Relaxed structures: amorphous Si20In13Te67

A learned potential made each cell by melting and quenching, and DFT then relaxed it at 0 K.

A cell of the glass, with its volume free (In12Si20Te66), relaxed in r2SCAN+rVV10:
98
Lattice="15.2375 0 0 0 15.2375 0 0 0 15.2375" pbc="T T T"
Te 11.112 3.424 0.224
Te 11.428 10.863 0.314
Te 5.501 3.071 0.387
In 13.932 3.578 0.468
Te 2.293 12.705 0.589
Te 6.919 6.279 0.829
Te 7.368 10.676 1.005
Te 0.567 1.698 1.319
Te 14.544 6.179 1.394
Te 9.645 14.047 1.356
In 5.766 0.376 1.501
Te 10.99 7.771 1.57
Te 3.457 4.34 2.171
Te 10.148 5.085 2.213
Te 3.431 8.144 2.235
In 8.276 8.313 2.193
Te 0.019 9.724 2.352
Te 13.916 13.662 2.443
Te 8.357 1.005 2.453
Si 5.095 6.286 2.539
Si 0.823 12.195 2.538
Si 8.466 12.19 2.646
In 12.689 11.095 3.006
Te 3.767 0.096 3.335
Te 4.825 10.123 3.574
Si 13.943 5.507 3.738
Te 12.29 1.893 3.763
Si 11.89 4.359 3.964
Te 10.048 10.9 4.208
In 4.432 2.55 4.392
Te 7.08 3.539 4.407
Te 6.782 12.936 4.411
Si 6.243 5.909 4.563
Te 0.534 4.027 4.693
Te 1.79 12.629 4.833
Te 8.245 7.381 4.888
Si 14.94 9.216 4.887
Te 13.219 7.438 5.181
Si 3.113 10.559 5.416
Si 14.02 2.405 5.537
Te 10.805 13.289 5.477
Te 13.55 11.028 5.846
Te 14.787 0.064 5.935
Te 10.706 4.792 6.147
Te 1.791 8.505 6.059
Si 8.411 13.493 6.292
Te 4.612 6.146 6.493
Te 8.002 0.694 6.669
Te 3.286 2.786 6.948
Te 4.378 11.523 7.364
Te 13.025 3.817 7.471
Te 3.321 0.081 7.562
Si 0.879 0.168 8.105
Te 6.384 4.892 8.267
Te 8.118 12.063 8.382
Te 11.636 14.662 8.47
Si 9.355 0.443 8.785
Te 0.173 13.198 9.224
Te 9.589 6.771 9.439
Te 5.954 8.889 9.38
In 12.772 1.74 9.493
Te 0.321 2.141 9.53
Te 2.683 6.185 9.518
In 2.538 11.541 9.489
Te 13.506 6.819 9.595
Te 9.145 2.77 9.652
Te 0.658 9.526 9.94
Si 8.126 14.078 9.916
Si 4.915 5.275 10.323
Te 5.869 15.081 10.465
Si 11.502 7.602 10.85
Si 7.748 7.824 10.806
Si 2.355 8.129 11.1
Te 10.962 10.121 11.085
Te 4.281 2.984 11.27
Si 4.428 9.247 11.409
Te 11.237 2.862 11.498
Si 6.337 6.318 11.918
Te 4.061 11.666 11.865
In 0.186 13.774 12.127
In 14.414 6.076 12.174
Te 9.047 13.691 12.231
Te 2.556 15.153 12.444
Te 8.692 9.383 12.587
Te 8.132 4.739 12.668
Si 6.98 15.055 12.736
Te 14.39 3.321 12.863
Te 12.92 14.659 12.939
Te 11.853 6.858 13.263
Te 1.466 7.253 13.318
In 13.127 9.641 13.299
Te 5.426 8.132 13.495
Te 3.531 4.073 13.695
Te 7.691 2.129 13.821
Te 0.416 11.381 13.943
In 1.439 1.903 13.965
Te 5.753 13.862 14.576
In 13.396 12.867 14.976

A cell of the glass, with its volume free (In14Si20Te68), relaxed in r2SCAN+rVV10:
102
Lattice="15.3715 0 0 0 15.3715 0 0 0 15.3715" pbc="T T T"
Te 10.861 15.118 0.037
Te 6.693 10.741 0.189
Te 1.281 5.183 0.444
Te 8.465 7.242 0.401
Te 1.894 0.899 1.048
In 10.703 5.724 1.109
Te 4.081 7.691 1.149
Si 6.7 12.993 1.312
Te 9.371 3.248 1.387
Si 14.761 9.621 1.541
Te 13.597 2.225 1.696
Te 12.221 9.695 1.691
Si 11.157 1.553 1.775
Te 0.639 11.815 1.976
Te 9.18 13.114 1.984
Si 5.704 9.358 2.071
Si 7.63 8.071 2.625
Te 4.759 13.27 2.807
Si 2.344 2.164 3.183
Te 4.795 2.512 3.153
Te 1.155 4.445 3.308
Te 15.304 7.838 3.278
Te 13.974 13.139 3.295
Te 11.643 6.104 3.812
Si 12.9 8.4 3.751
Te 9.34 9.311 3.944
In 13.741 4.072 3.957
Te 11.466 0.517 4.063
Te 7.243 5.98 4.071
Te 4.955 10.805 4.053
Si 9.437 14.409 4.134
Te 4.447 4.922 4.708
Te 1.336 0.767 5.058
Te 7.513 0.315 5.156
Te 1.217 10.814 5.404
Si 14.27 11.791 5.405
Te 4.001 7.888 5.592
Te 12.552 9.918 5.816
Te 10.019 12.711 5.897
Si 6.408 7.27 6.14
Te 13.822 2.849 6.492
Te 7.84 9.293 6.525
Te 2.13 4.604 6.625
Te 9.76 3.869 6.802
Si 2.436 2.033 6.982
Te 4.922 1.781 7.085
Te 13.624 13.5 7.121
Si 8.709 14.52 7.087
Te 12.308 6.822 7.249
Si 12.134 4.344 7.579
Te 6.202 5.484 7.917
Te 0.956 9.817 8.094
Te 3.12 12.852 8.201
Te 6.905 13.176 8.193
In 3.385 8.122 8.494
In 0.583 14.062 8.555
Te 10.392 0.145 8.698
In 14.519 7.657 8.737
In 4.755 15.046 8.88
Si 9.82 2.575 8.962
Si 2.623 5.587 9.008
Te 5.858 9.53 9.008
Te 1.272 1.366 9.098
Te 10.009 10.75 9.253
Te 0.263 5.337 9.813
Te 12.049 3.343 10.027
In 6.702 7.087 10.148
Te 9.626 6.817 10.188
Te 7.793 3.246 10.329
Te 12.374 12.257 10.343
Te 3.93 3.876 10.361
In 7.972 12.362 10.735
Si 10.771 8.964 10.924
In 2.667 12.094 11.034
Te 13.237 8.453 11.2
Te 15.201 13.281 11.234
Te 2.105 9.259 11.272
Te 5.555 0.586 11.387
Te 5.566 11.396 11.96
In 10.573 4.975 12.176
Te 3.244 14.851 12.414
Si 4.106 5.052 12.593
Si 11.209 12.04 12.627
In 14.932 10.642 12.715
Te 9.316 13.731 12.731
Te 5.907 6.793 12.794
Te 0.631 2.501 12.934
Te 8.763 2.995 12.908
Te 1.89 6.12 13.119
Te 10.022 9.785 13.142
Te 12.253 0.961 13.231
Si 4.637 13.103 13.649
Te 12.473 5.761 14.168
In 2.897 8.782 14.159
In 14.83 14.745 14.156
Te 4.576 3.225 14.278
In 13.647 3.148 14.354
Te 12.92 12.132 14.448
Te 2.645 11.744 14.472
Te 0 8.55 14.764
Si 2.135 2.943 14.915
Te 6.124 14.722 14.96

A cell of the glass, with its volume free (In12Si20Te66), relaxed in r2SCAN+rVV10:
98
Lattice="15.2668 0 0 0 15.2668 0 0 0 15.2668" pbc="T T T"
In 8.536 3.576 0.292
Si 11.836 3.594 0.26
Te 8.975 14.581 0.492
Te 1.053 7.908 0.678
In 3.771 8.89 0.662
Te 1.332 1.025 0.921
Te 12.326 9.095 1.031
Si 0.402 10.37 1.047
Te 2.748 11.548 0.984
Si 8.376 12.253 1.365
Te 12.561 1.496 1.517
Te 10.469 5.2 1.59
Si 3.472 2.109 1.703
In 5.592 5.548 1.924
Te 7.812 1.832 2.442
Te 2.98 4.443 2.604
Te 5.571 8.213 2.643
Te 6.181 12.293 2.61
Te 14.893 2.361 2.719
Te 10 11.468 3.116
Si 12.499 8.06 3.304
Si 15.237 10.607 3.343
Te 14.136 6.133 3.415
Te 4.472 0.689 3.544
Te 0.321 13.078 3.663
Te 7.206 4.2 3.911
Te 1.867 9.198 4.26
Si 7.848 11.685 4.402
Te 10.315 7.466 4.472
Te 13.135 10.133 4.602
In 4.669 3.214 4.789
Te 11.808 0.105 5.245
In 14.392 1.184 5.393
Te 7.315 9.528 5.56
Te 4.112 12.704 5.679
Si 1.61 12.945 5.812
Si 13.738 5.824 5.868
Te 8.047 13.685 5.972
Si 11.401 5.948 6.194
Te 1.669 0.163 6.253
Te 10.292 3.676 6.315
Te 14.705 3.692 6.742
Si 1.167 9.165 6.657
In 4.808 10.243 6.759
Te 3.207 3.841 7.037
Te 6.915 6.015 7.221
Te 12.187 13.362 7.155
Te 9.925 10.102 7.409
Te 14.484 7.691 7.47
Si 9.709 12.616 7.531
Te 0.544 11.471 7.599
Te 6.197 1.114 7.724
Te 3.224 8.213 7.735
Si 9.104 5.046 8.081
Te 10.872 6.774 8.538
Si 4.849 2.957 8.724
Te 6.498 11.277 8.917
Si 6.176 4.777 9.29
Te 11.969 10.445 9.341
Te 0.277 1.054 9.355
Te 1.286 5.551 9.734
In 11.867 14.581 9.825
Te 11.518 2.033 9.857
Te 9.212 13.388 9.921
In 6.644 14.876 10.064
Te 8.387 4.038 10.281
Te 4.644 12.876 10.271
Te 7.462 9.225 10.514
Si 13.871 2.471 10.616
Te 14.01 4.991 10.61
Te 4.861 6.319 10.749
Te 3.823 2.324 10.947
Te 13.726 13.049 11.249
Si 3.02 4.681 11.36
In 10.03 10.052 11.368
Si 0.028 14.989 11.538
Te 13.846 8.308 12.008
Te 2.782 9.588 11.995
Te 7.508 0.917 12.383
Te 2.308 14.328 12.399
Te 14.509 1.707 12.939
Te 9.707 7.426 12.952
In 1.02 7.556 13.06
Te 6.533 11.963 13.368
Te 5.018 8.754 13.453
Te 10.633 11.659 13.566
In 1.768 11.834 13.554
Te 2.265 5.06 13.688
Te 10.421 2.389 13.841
Si 7.087 14.358 14.054
In 12.354 7.238 14.169
Te 6.348 5.01 14.554
Te 14.421 11.609 14.56
Te 13.796 4.845 14.65
Si 8.499 11.002 14.655
Te 4.846 2.132 14.829
Te 8.187 8.47 15.076
Te 4.826 14.583 15.134

A cell of the glass, with its volume free (In14Si20Te68), relaxed in r2SCAN+rVV10:
102
Lattice="15.371 0 0 0 15.371 0 0 0 15.371" pbc="T T T"
Si 7.262 0.618 0.178
Te 14.874 5.64 0.397
Te 2.387 8.8 0.437
Te 1.624 1.849 0.764
Te 4.998 0.166 1.137
Te 12.898 1.529 1.423
In 11.66 10.438 1.447
Te 6.454 11.454 1.489
Te 8.483 2.245 1.595
In 12.587 4.269 1.638
In 5.473 6.814 1.712
Te 14.02 12.154 1.661
Te 4.281 4.314 1.923
Te 8.257 7.613 1.896
In 3.867 10.524 2.066
Te 13.063 8.164 2.26
Te 15.313 9.78 2.759
Te 10.881 14.175 2.925
Te 9.906 11.621 3.302
In 6.508 3.151 3.386
Te 1.61 7.255 3.406
Te 2.347 12.298 3.577
Si 13.123 13.349 3.747
Te 4.666 8.431 3.939
Te 0.57 3.213 4.137
Te 7.464 9.093 4.117
Te 14.937 15.022 4.131
Te 12.004 4.662 4.335
Te 8.14 5.179 4.435
In 3.133 4.331 4.536
Te 5.977 13.525 4.963
Te 4.783 1.968 5.293
Si 14.304 4.671 5.29
Si 3.801 12.414 5.631
Te 0.01 6.952 5.705
Te 12.933 11.751 5.689
Te 9.433 1.524 5.802
Te 13.891 0.399 6.579
Te 3.937 6.062 6.646
Te 8.385 3.984 6.899
Te 11.476 8.27 6.925
Te 4.606 10.31 6.876
Te 9.232 12.491 6.94
Te 2.552 14.098 7.069
Te 0.658 10.187 7.334
Si 6.89 13.384 7.31
Si 13.968 13.384 7.329
In 5.231 3.635 7.594
Te 13.937 4.024 7.724
In 1.431 5.309 7.903
Te 7.615 7.101 7.925
Si 0.721 12.625 8.03
Si 9.259 0.655 8.137
In 13.03 6.6 8.511
Te 6.798 0.179 8.602
Te 2.47 2.739 8.698
Si 9.83 7.938 8.806
Si 10.198 13.923 8.752
Te 5.523 11.941 8.87
Si 12.479 13.443 9.111
Si 0.948 9.441 9.721
Te 9.825 2.445 9.823
Te 0.21 7.009 9.926
Te 9.018 9.911 10.152
Te 13.124 0.172 10.334
Te 6.031 3.908 10.274
Te 12.521 11.18 10.308
Te 10.894 6.182 10.36
Te 3.914 7.095 10.542
In 6.685 6.733 10.586
Te 1.059 12.852 10.572
Te 3.152 9.759 10.922
Si 14.926 10.849 10.997
Si 10.771 0.581 11.246
Te 9.445 13.806 11.194
In 3.306 3.3 11.411
Te 1.018 1.264 11.889
Te 13.573 4.325 11.9
Te 5.123 15.134 12.181
Te 12.965 8.088 12.393
In 10.07 8.74 12.468
Te 6.555 11.099 12.668
Te 8.025 6.84 13.111
Te 6.907 1.644 13.175
Si 14.675 2.53 13.259
Te 2.226 5.244 13.306
Te 14.852 9.988 13.407
Te 10.739 1.686 13.502
Te 4.827 3.513 13.815
Si 13.077 5.86 13.869
Te 13.66 14.119 14.023
Si 13.049 1.134 14.33
In 0.924 15.125 14.345
Te 10.062 10.681 14.503
Te 2.523 12.825 14.467
Si 4.656 14.102 14.469
Si 0.774 3.672 14.64
Te 4.758 7.868 14.588
Si 6.438 12.631 14.605
In 7.339 9.391 14.902
Te 8.6 13.955 14.922
Te 10.926 5.536 15.079

A cell of the glass, with its volume free (In12Si20Te66), relaxed in r2SCAN+rVV10:
98
Lattice="15.0984 0 0 0 15.0984 0 0 0 15.0984" pbc="T T T"
Te 8.511 3.904 0.227
Te 11.297 14.171 0.393
Si 4.526 9.166 0.462
Te 2.145 8.351 0.587
In 5.484 3.742 0.651
Si 0.325 13.42 0.866
Te 13.027 4.039 1.014
Te 14.129 6.518 0.96
Te 13.734 0.234 1.23
Te 1.662 1.925 1.309
Te 2.643 14.447 1.301
Te 5.766 7.331 1.68
Te 4.693 11.376 1.691
Te 5.77 0.806 1.925
Si 7.13 10.966 2.021
In 10.509 11.997 2.044
Si 9.489 7.847 2.134
Te 0.031 11.297 2.16
Si 8.832 3.911 2.637
Te 11.457 9.393 2.67
Si 7.477 8.778 2.839
Te 2.58 5.247 3.102
Si 2.083 7.725 3.11
Te 10.069 1.8 3.421
Te 10.28 5.862 3.488
Te 7.981 12.792 3.549
Si 5.681 1.994 4.059
Te 6.748 4.309 4.105
Te 14.895 8.248 4.072
Si 0.931 11.998 4.46
Te 11.893 13.201 4.455
Te 3.527 9.042 4.685
Te 3.099 13.309 4.767
Te 3.264 2.049 4.926
Te 14.743 0.804 5.161
Te 7.517 8.509 5.3
Si 14.335 13.421 5.295
Si 1.245 9.866 5.429
Si 2.664 4.446 5.504
Si 9.112 1.829 5.743
In 6.988 11.207 5.781
Te 6.872 0.654 5.896
Te 11.859 8.744 6.349
In 11.555 11.479 6.642
Te 0.53 4.073 6.721
Te 4.442 11.943 6.821
Te 9.581 3.99 7.007
Te 4.444 5.561 6.969
In 13.164 0.572 7.439
Te 10.233 0.237 7.453
Te 0.503 6.925 7.615
Te 13.873 12.867 7.785
Te 4.248 0.773 7.908
Te 0.915 9.924 7.873
Te 9 11.81 7.936
Si 2.736 6.369 8.641
Si 10.454 2.418 8.839
Si 11.298 8.561 8.766
Te 7.235 8.167 8.872
Te 1.671 0.449 9.035
Te 11.26 6.089 9.136
Si 9.226 9.605 9.246
Te 12.917 2.547 9.389
Te 6.814 3.684 9.449
Te 6.023 14.943 9.873
Te 3.866 8.086 10.097
Te 5.757 12.185 10.099
Te 2.293 4.308 10.208
Te 13.128 9.482 10.237
Te 1.776 13.096 10.172
In 7.62 6.144 10.862
Te 12.023 13.324 10.92
Te 9.035 2.415 10.977
In 8.721 13.655 11.175
In 4.875 3.898 11.542
Te 10.294 6.243 11.712
Te 1.637 8.165 11.699
Te 9.259 10.347 11.656
Si 11.745 10.957 11.708
Te 13.864 5.835 11.904
Si 1.231 5.719 12.095
Te 0.303 1.709 12.376
Te 2.626 13.868 12.775
In 5.161 12.283 12.899
Te 11.204 1.755 13.053
Te 5.926 5.933 13.079
In 13.241 14.795 13.088
Te 5.283 9.499 13.191
Te 4.472 1.653 13.261
In 13.37 3.536 13.393
Te 0.175 12.471 13.553
Si 2.154 2.433 13.973
Te 12.556 10.799 14.099
Te 7.274 13.68 14.236
Te 2.168 4.922 14.323
Te 9.386 7.687 14.716
Te 8.469 11.207 14.94
In 12.117 8.163 15.078

A cell of the glass, with its volume free (In14Si20Te68), relaxed in r2SCAN+rVV10:
102
Lattice="15.4202 0 0 0 15.4202 0 0 0 15.4202" pbc="T T T"
In 1.371 12.616 0.046
Te 8.613 3.799 0.139
In 10.973 5.433 0.616
Si 1.991 8.297 0.638
Te 10.547 11.659 0.759
Te 13.054 3.594 1.076
Te 0.013 6.816 1.255
Te 0.84 2.884 1.469
Te 4.06 7.215 1.578
In 9.225 9.261 1.602
Te 8.357 13.88 1.599
In 13.538 8.771 1.729
Te 1.841 10.492 1.824
Te 2.698 0.835 1.881
Te 0.967 14.226 2.433
Si 8.065 3.691 2.571
Te 5.943 2.276 2.681
Te 11.106 7.465 2.71
Te 6.913 10.078 2.957
Te 12.394 14.43 3.119
Si 11.67 12.052 3.165
Te 7.401 6.008 3.381
Te 13.911 10.981 3.384
Si 7.203 12.544 3.408
In 9.873 0.095 3.482
Te 4.913 13.597 3.6
Te 10.092 2.884 3.771
Te 2.613 3.386 4.659
Te 13.893 1.977 4.791
Si 5.088 3.049 4.933
Te 4.103 9.788 5.068
Te 10.345 11.084 5.107
Te 12.948 5.896 5.446
Si 8.378 12.705 5.421
Te 0.979 7.654 5.527
Te 6.263 5.181 5.75
Si 4.409 12.298 5.676
Te 1.838 15.319 5.737
Te 8.98 15.005 6.079
Si 13.525 3.716 6.507
Te 5.514 1.266 6.713
Si 2.225 9.448 6.816
Te 0.715 11.461 6.804
In 14.619 0.257 6.92
Si 2.558 13.178 6.919
Te 12.884 13.523 6.906
Si 14.421 7.235 7.026
Te 9.416 4.161 7.185
Te 6.49 12.316 7.224
Te 2.475 4.052 7.405
Te 8.25 8.362 7.479
In 5.687 9.465 7.522
Te 13.341 9.342 7.765
Si 15.361 3.844 7.982
In 2.861 1.161 8.243
Te 11.791 3.188 8.347
In 7.274 2.657 8.419
Te 9.692 12.269 8.817
Te 3.406 8.943 9.014
In 8.349 6.054 9.109
Te 15.041 6.016 9.19
Si 11.976 13.257 9.219
Te 3.257 13.895 9.187
Te 15.193 1.704 9.307
Te 11.82 7.8 9.632
Te 5.799 4.872 9.698
In 9.748 9.652 9.707
Te 11.551 0.138 10.171
Te 7.834 1.01 10.617
Te 2.4 4.402 10.837
Te 13.235 11.705 10.766
Te 3.399 1.852 11.238
Te 15.178 13.617 11.163
Te 5.659 12.2 11.31
Te 9.87 5.728 11.407
Si 5.95 1.971 12.03
Te 8.279 9.573 12.093
Te 13.282 3.939 12.297
Te 6.359 4.403 12.428
Te 0.092 7.626 12.495
In 7.359 14.01 12.582
Si 11.499 14.817 12.572
Te 4.277 7.641 12.657
Te 1.901 10.873 12.839
Te 9.899 12.915 12.868
In 0.416 4.85 12.995
Si 9.399 7.594 13.058
Si 13.747 14.304 13.107
Si 4.091 12.129 13.296
Si 2.138 8.475 13.643
Te 2.959 14.311 13.834
Te 11.767 7.236 13.915
Te 10.76 1.242 14.102
Te 6.373 0.719 14.161
Te 14.944 0.797 14.234
Si 12.998 2.432 14.261
Te 12.635 10.136 14.698
Te 2.296 4.12 14.895
In 5.366 8.706 14.997
Te 7.932 7.434 15.212
Te 13.888 12.81 15.153
Te 5.447 11.48 15.302
